Relaxed structures: I41/amd Mo2N(001) on P3121 IrGe4(10-11)

3 cells of Mo2N(001) on 1 of IrGe4(10-11), with [110] along [1-210]; the film is strained by +4.8% and +3.1% in the plane and −3.5% along its normal. The learned potential PET-MAD placed the film on the substrate, for up to three pairs of terminations. DFT then relaxed up to 6 Å on each side of the interface, with the rest of the substrate held and the rest of the film rigid, and the same atoms of each slab alone.

The interface (36 Ge, 9 Ir, 36 Mo and 18 N atoms), relaxed in r2SCAN+rVV10:
99
Lattice="6.2061 0 0 -3.103 9.4553 0 0 0 38.4" pbc="T T F"
Ge 3.25 6.456 7.442
Ge -0.998 4.513 7.679
Ge 1.815 3.09 7.836
Ge -0.04 1.3 7.971
Ir 1.19 5.4 8.55
Ir -2.166 8.587 8.524
Ir 4.061 2.445 8.647
Ge 3.179 0.12 8.654
Ge 1.806 7.778 9.323
Ge -0.87 6.661 9.37
Ge 3.384 4.737 9.593
Ge 0.866 0.259 10.671
Ge 2.605 2.232 10.681
Ge -0.706 2.256 10.682
Ge 0.785 4.298 10.696
Ge 0.248 9.35 11.746
Ge -1.183 6.306 11.889
Ge 2.166 7.421 11.891
Ge 3.239 4.502 12.238
Ir 4.086 2.18 12.796
Ir 0.983 5.432 12.941
Ir -1.966 8.534 12.868
Ge 0.133 3.115 13.469
Ge 5.276 0.197 13.807
Ge 1.91 1.319 13.831
Ge 0.234 7.697 13.939
Ge 3.889 3.296 15.052
Ge -0.457 5.33 15.099
Ge 2.373 5.352 15.096
Ge -2.271 7.371 15.096
Ge 2.168 1.047 16.324
Ge 0.184 2.981 16.304
Ge 1.913 9.395 16.36
Ge 0.228 7.558 16.893
Ir 0.982 5.22 17.224
Ir 4.208 2.199 17.276
Ir -2.096 8.52 17.288
Ge 3.166 6.248 17.979
Ge 2.034 3.121 18.325
Ge 0.113 1.16 18.508
Ge -1.226 4.447 18.456
Ge -0.105 8.71 19.102
Ge 4.03 2.012 19.77
Ge 0.975 5.404 19.752
Ge -2.453 8.202 19.774
N 0.99 2.059 21.16
Mo 2.271 3.531 21.205
Mo -0.786 3.876 21.236
Mo 5.763 0.701 21.259
Mo -0.42 6.995 21.332
N 4.015 5.27 21.365
N 1.074 8.452 21.426
Mo 2.648 0.502 21.454
Mo 2.571 6.736 21.498
Mo 4.092 2.118 23.098
Mo 0.92 5.228 23.089
Mo -2.101 8.443 23.114
Mo 0.92 2.019 23.246
N 5.612 0.459 23.302
N 2.483 3.607 23.257
N -0.654 6.713 23.344
Mo 4.033 5.1 23.41
Mo 0.837 8.247 23.373
Mo 2.481 0.504 24.99
Mo -0.617 3.621 25.011
Mo 2.5 6.728 24.997
N 3.999 1.984 25.155
N 0.889 5.13 25.157
N -2.229 8.282 25.164
Mo 5.508 0.412 25.335
Mo 2.456 3.593 25.319
Mo -0.744 6.673 25.376
Mo 0.905 1.995 26.877
Mo 4.008 5.147 26.877
Mo 0.905 8.299 26.877
N 2.398 0.372 27.06
N -0.705 3.524 27.06
N 2.398 6.676 27.06
Mo 3.994 1.967 27.219
Mo 0.891 5.119 27.219
Mo -2.212 8.271 27.219
N 0.838 1.989 28.894
N 3.941 5.141 28.894
N 0.838 8.293 28.894
Mo 5.495 0.438 28.952
Mo 2.392 3.59 28.952
Mo -0.711 6.741 28.952
Mo 2.476 0.404 29.128
Mo -0.627 3.556 29.128
Mo 2.476 6.707 29.128
Mo 3.985 2.011 30.709
Mo 0.882 5.163 30.709
Mo -2.221 8.314 30.709
Mo 1.031 1.914 30.831
Mo 4.134 5.065 30.831
Mo 1.031 8.217 30.831
N 5.527 0.467 31.056
N 2.424 3.619 31.056
N -0.679 6.77 31.056

The slab of P3121 IrGe4(10-11) alone (36 Ge and 9 Ir atoms), relaxed in r2SCAN+rVV10:
45
Lattice="6.2061 0 0 -3.103 9.4553 0 0 0 25.6" pbc="T T F"
Ge 3.25 6.456 6.637
Ge -0.998 4.513 6.873
Ge 1.815 3.09 7.031
Ge -0.04 1.3 7.166
Ir 1.19 5.4 7.745
Ir -2.166 8.587 7.719
Ge 3.179 0.12 7.849
Ir 4.061 2.445 7.842
Ge 1.806 7.778 8.518
Ge -0.87 6.661 8.565
Ge 3.384 4.737 8.788
Ge 0.866 0.259 9.866
Ge 2.605 2.232 9.875
Ge -0.706 2.256 9.877
Ge 0.785 4.298 9.891
Ge 0.248 9.35 10.941
Ge -1.183 6.306 11.084
Ge 2.166 7.421 11.086
Ge 3.239 4.502 11.433
Ir 4.086 2.18 11.99
Ir 0.983 5.432 12.136
Ir -1.966 8.534 12.063
Ge 0.133 3.115 12.664
Ge 5.276 0.197 13.002
Ge 1.91 1.319 13.026
Ge 0.234 7.697 13.134
Ge 3.867 3.322 14.247
Ge -0.496 5.365 14.299
Ge 2.353 5.366 14.293
Ge -2.277 7.389 14.291
Ge 0.252 2.916 15.401
Ge 2.185 1.033 15.531
Ge 1.93 9.381 15.542
Ge 0.221 7.586 16.149
Ir 0.963 5.201 16.442
Ir 4.258 2.187 16.465
Ir -2.091 8.525 16.491
Ge 3.174 6.279 17.097
Ge -1.298 4.494 17.212
Ge 1.991 2.993 17.424
Ge 0.03 1.148 17.767
Ge -0.377 8.672 18.476
Ge 0.973 6.477 18.699
Ge 3.786 1.531 19
Ge 3.331 8.252 19.002

The strained slab of I41/amd Mo2N(001) alone (36 Mo and 18 N atoms), relaxed in r2SCAN+rVV10:
54
Lattice="6.2061 0 0 -3.103 9.4553 0 0 0 23.04" pbc="T T F"
N 0.889 1.965 6.56
N 3.999 5.13 6.57
N 0.9 8.277 6.565
Mo 5.586 0.335 6.789
Mo 2.452 3.462 6.791
Mo -0.623 6.643 6.793
Mo 2.488 0.455 6.937
Mo -0.636 3.625 6.935
Mo 2.49 6.764 6.934
Mo 4.047 2.006 8.496
Mo 0.942 5.155 8.496
Mo -2.158 8.307 8.497
N 5.575 0.589 8.724
Mo 0.847 2.07 8.669
N 2.474 3.742 8.725
Mo 3.95 5.219 8.674
N -0.63 6.89 8.729
Mo 0.848 8.368 8.672
Mo 2.431 0.504 10.39
Mo -0.668 3.651 10.391
Mo 2.433 6.805 10.392
N 3.981 2.058 10.574
N 0.878 5.211 10.574
N -2.225 8.363 10.575
Mo 5.553 0.387 10.747
Mo 2.453 3.541 10.747
Mo -0.654 6.689 10.748
Mo 0.906 2.01 12.278
Mo 4.009 5.162 12.278
Mo 0.906 8.313 12.278
N 2.399 0.387 12.462
N -0.704 3.539 12.462
N 2.399 6.691 12.462
Mo 3.995 1.982 12.62
Mo 0.892 5.134 12.62
Mo -2.211 8.286 12.62
N 0.839 2.004 14.295
N 3.942 5.155 14.295
N 0.839 8.307 14.295
Mo 5.496 0.453 14.353
Mo 2.393 3.604 14.353
Mo -0.71 6.756 14.353
Mo 2.477 0.419 14.53
Mo -0.626 3.57 14.53
Mo 2.477 6.722 14.53
Mo 3.986 2.026 16.11
Mo 0.883 5.177 16.11
Mo -2.22 8.329 16.11
Mo 1.032 1.928 16.232
Mo 4.135 5.08 16.232
Mo 1.032 8.232 16.232
N 5.528 0.482 16.458
N 2.425 3.633 16.458
N -0.678 6.785 16.458

The interface (36 Ge, 9 Ir, 36 Mo and 18 N atoms), relaxed in r2SCAN+rVV10:
99
Lattice="6.2061 0 0 -3.103 9.4553 0 0 0 38.4" pbc="T T F"
Ge 0.691 6.223 7.309
Ge 3.252 8.835 7.273
Ge 4.151 1.258 7.398
Ge -0.421 8.539 7.753
Ge 3.154 6.462 8.471
Ge -1.09 4.594 8.806
Ge 1.817 3.149 9.025
Ge 0.049 1.354 9.168
Ir 4.059 2.448 9.839
Ir 1.16 5.452 9.794
Ir -2.087 8.572 9.773
Ge 3.321 0.071 10.089
Ge -0.937 6.593 10.697
Ge 1.928 7.713 10.664
Ge 3.352 4.735 10.858
Ge 0.841 0.248 11.964
Ge -0.729 2.275 11.955
Ge 2.622 2.27 11.954
Ge 0.781 4.317 11.986
Ge 0.234 9.37 13.11
Ge -1.193 6.293 13.218
Ge 2.173 7.415 13.242
Ge 3.236 4.497 13.58
Ir 4.086 2.18 14.108
Ir -1.966 8.534 14.181
Ir 0.983 5.432 14.253
Ge 0.121 3.145 14.854
Ge 5.293 0.205 15.126
Ge 1.942 1.311 15.197
Ge 0.245 7.713 15.254
Ge 3.907 3.3 16.353
Ge 2.405 5.384 16.411
Ge -2.186 7.359 16.445
Ge -0.365 5.426 16.472
Ge 0.299 2.858 17.555
Ge 1.811 9.279 17.622
Ge 2.19 0.934 17.712
Ir 4.281 2.182 18.542
Ir 1.003 5.187 18.571
Ir -2.166 8.467 18.636
Ge 0.181 7.646 19.094
Ge 2.998 6.394 19.382
Ge 2.142 3.087 19.498
Ge -1.145 4.354 19.475
Ge 5.828 0.716 19.949
Mo -1.785 8.617 21.342
N 2.733 0.642 21.444
Mo 4.278 2.193 21.425
Mo 1.15 5.355 21.378
N 2.673 6.95 21.393
N -0.389 3.767 21.451
Mo 1.054 8.431 21.551
Mo 1.115 2.122 21.65
Mo 4.102 5.28 21.688
Mo 5.731 0.503 23.226
Mo 2.603 3.74 23.23
Mo -0.453 6.869 23.196
N 0.971 5.175 23.443
Mo 2.429 6.717 23.417
N -2.118 8.316 23.354
Mo 2.53 0.401 23.463
N 4.089 2.017 23.467
Mo -0.618 3.519 23.451
Mo 0.988 2.039 25.115
Mo 4.107 5.221 25.115
Mo 1.008 8.338 25.122
N 5.597 0.402 25.277
N 2.479 3.557 25.286
N -0.612 6.716 25.269
Mo -2.204 8.249 25.424
Mo 3.999 1.952 25.485
Mo 0.886 5.094 25.477
Mo 2.503 0.401 26.994
Mo -0.6 3.553 26.994
Mo 2.503 6.705 26.994
N 0.893 1.93 27.177
N 3.996 5.082 27.177
N 0.893 8.234 27.177
Mo 5.593 0.373 27.336
Mo 2.489 3.525 27.336
Mo -0.614 6.677 27.336
N 2.437 0.395 29.011
N -0.666 3.547 29.011
N 2.437 6.699 29.011
Mo 3.991 1.996 29.069
Mo 0.888 5.148 29.069
Mo -2.215 8.299 29.069
Mo 0.972 1.962 29.245
Mo 4.075 5.114 29.245
Mo 0.972 8.265 29.245
Mo 5.584 0.417 30.826
Mo 2.481 3.569 30.826
Mo -0.622 6.721 30.826
Mo 2.63 0.32 30.948
Mo -0.473 3.472 30.948
Mo 2.63 6.623 30.948
N 4.023 2.025 31.174
N 0.92 5.177 31.174
N -2.183 8.328 31.174

The slab of P3121 IrGe4(10-11) alone (36 Ge and 9 Ir atoms), relaxed in r2SCAN+rVV10:
45
Lattice="6.2061 0 0 -3.103 9.4553 0 0 0 25.6" pbc="T T F"
Ge 3.252 8.835 6.635
Ge 0.691 6.223 6.671
Ge 4.151 1.258 6.76
Ge -0.421 8.539 7.115
Ge 3.154 6.462 7.833
Ge -1.09 4.594 8.168
Ge 1.817 3.149 8.387
Ge 0.049 1.354 8.53
Ir -2.087 8.572 9.135
Ir 4.059 2.448 9.201
Ir 1.16 5.452 9.156
Ge 3.321 0.071 9.451
Ge 1.928 7.713 10.026
Ge -0.937 6.593 10.059
Ge 3.352 4.735 10.22
Ge 0.841 0.248 11.326
Ge -0.729 2.275 11.317
Ge 2.622 2.27 11.315
Ge 0.781 4.317 11.348
Ge 0.234 9.37 12.472
Ge -1.193 6.293 12.579
Ge 2.173 7.415 12.603
Ge 3.236 4.497 12.942
Ir 4.086 2.18 13.469
Ir -1.966 8.534 13.542
Ir 0.983 5.432 13.615
Ge 0.147 3.104 14.186
Ge 1.917 1.309 14.521
Ge 5.269 0.192 14.554
Ge 0.251 7.722 14.639
Ge 3.873 3.287 15.706
Ge 2.395 5.345 15.745
Ge -0.445 5.407 15.759
Ge -2.229 7.372 15.75
Ge 0.3 2.914 16.864
Ge 2.238 0.963 17.045
Ge 1.825 9.305 17.103
Ir 0.98 5.187 17.841
Ge 0.11 7.513 17.835
Ir 4.284 2.219 17.895
Ir -2.144 8.472 17.922
Ge 3.068 6.333 18.468
Ge -1.276 4.506 18.608
Ge 2.133 3.108 18.769
Ge 0.149 1.163 18.972
